Relaxed point defects in CoMnO3 (R-3)

Each is one defect in a periodic cell, named by the atoms that it adds and removes. Nearby atoms may have rearranged, and its site needn't be the most stable one. Unless it was free, the lattice is the bulk crystal's, which may come from another functional.

One O vacancy (Co26Mn26O77, net moment 2 μB), relaxed in r2SCAN+U:
129
Lattice="-2.4712 9.9872 4.5819 9.8848 -2.8535 4.5819 7.4136 7.1337 -4.5819" pbc="T T T"
Co 7.42 7.103 -2.67
Co 4.938 8.558 -1.958
Co 7.419 4.266 -1.917
Co 9.884 8.555 -1.926
O 4.286 4.199 -1.068
O 9.218 4.199 -1.073
O 6.582 5.866 -1.071
O 11.507 5.867 -1.053
O 3.997 7.038 -1.067
O 8.921 7.03 -1.074
O 6.741 8.485 -1.076
O 9.048 10.154 -1.072
O 6.457 11.303 -1.082
Mn 2.48 1.404 -0.134
Mn 4.951 5.707 -0.13
Mn 9.875 5.703 -0.127
Mn 14.767 5.665 -0.14
Mn 7.416 9.98 -0.137
Mn 4.963 14.243 -0.125
Mn 4.95 2.844 0.117
Mn 9.889 2.857 0.111
Mn 2.489 7.141 0.112
Mn 7.414 7.132 0.108
Mn 12.335 7.122 0.147
Mn 4.954 11.401 0.102
Mn 9.888 11.411 0.111
O 3.162 0.058 1.043
O 0.978 1.466 1.039
O 3.302 2.682 1.035
O 13.213 2.687 1.044
O 15.531 4.325 1.013
O 8.366 5.801 1.05
O 15.666 6.917 0.991
O 0.852 6.999 1.032
O 8.082 8.628 1.05
O 8.255 11.242 1.049
O 3.449 14.349 1.049
O 5.919 1.52 1.065
O 10.873 1.553 1.059
O 8.264 2.678 1.06
O 5.616 4.345 1.055
O 10.534 4.348 1.054
O 0.716 4.48 1.127
O 3.458 5.817 1.055
O 5.79 6.962 1.054
O 10.692 6.966 1.059
O 3.158 8.634 1.061
O 13.024 8.632 1.062
O 5.912 10.078 1.052
O 10.848 10.083 1.054
O 3.328 11.239 1.056
O 5.625 12.899 1.05
O 10.559 12.905 1.056
O 8.387 14.363 1.054
O 5.801 15.501 1.054
O 13.205 5.822 1.152
Co 4.951 0.001 1.933
Co 2.504 4.299 1.913
Co 7.417 4.273 1.9
Co 12.33 4.27 1.916
Co 14.849 8.53 1.874
Co 4.958 8.555 1.911
Co 9.879 8.567 1.904
Co 2.483 12.831 1.905
Co 7.423 12.833 1.905
Co 7.428 1.415 2.692
Co 12.37 1.417 2.674
Co 0.026 5.709 2.662
Co 4.952 5.706 2.66
Co 9.886 5.702 2.662
Co 2.499 9.983 2.673
Co 7.42 9.985 2.654
Co 12.373 9.972 2.655
Co 9.879 14.264 2.667
O 11.374 -0.153 3.467
O 6.422 -0.102 3.509
O 9.246 1.316 3.504
O 4.261 1.358 3.519
O 6.574 3.017 3.513
O 11.54 3.021 3.515
O 3.985 4.18 3.513
O 8.916 4.169 3.492
O 1.824 5.646 3.524
O 6.745 5.64 3.516
O 11.675 5.638 3.541
O -0.823 7.291 3.512
O 4.132 7.3 3.54
O 9.055 7.307 3.509
O 13.998 7.297 3.513
O 1.526 8.46 3.517
O 6.466 8.461 3.53
O 11.402 8.459 3.518
O -0.669 9.903 3.499
O 4.296 9.905 3.545
O 9.216 9.911 3.525
O 14.173 9.906 3.509
O 1.648 11.575 3.512
O 6.584 11.571 3.526
O 11.53 11.558 3.513
O 3.999 12.726 3.528
O 8.927 12.739 3.512
O 13.895 12.737 3.509
O 11.698 14.145 3.467
Mn 7.433 7.128 4.435
Mn 4.94 2.843 4.453
Mn 9.906 2.858 4.459
Mn 2.491 7.132 4.463
Mn 12.37 7.13 4.458
Mn 4.959 11.411 4.479
Mn 9.9 11.415 4.45
Mn 9.936 0.021 4.749
Mn 7.42 4.262 4.682
Mn 0.015 8.546 4.698
Mn 4.962 8.56 4.723
Mn 9.908 8.557 4.696
Mn 12.37 12.822 4.688
O 8.377 2.944 5.618
O 5.789 4.111 5.632
O 8.128 5.764 5.598
O 10.868 7.242 5.643
O 3.327 8.392 5.65
O 10.564 10.058 5.636
O 5.957 7.249 5.696
O 8.271 8.365 5.657
O 5.658 10.039 5.684
Co 7.501 9.998 6.448
Co 4.939 5.689 6.485
Co 9.929 5.705 6.482
Co 7.476 6.971 7.141
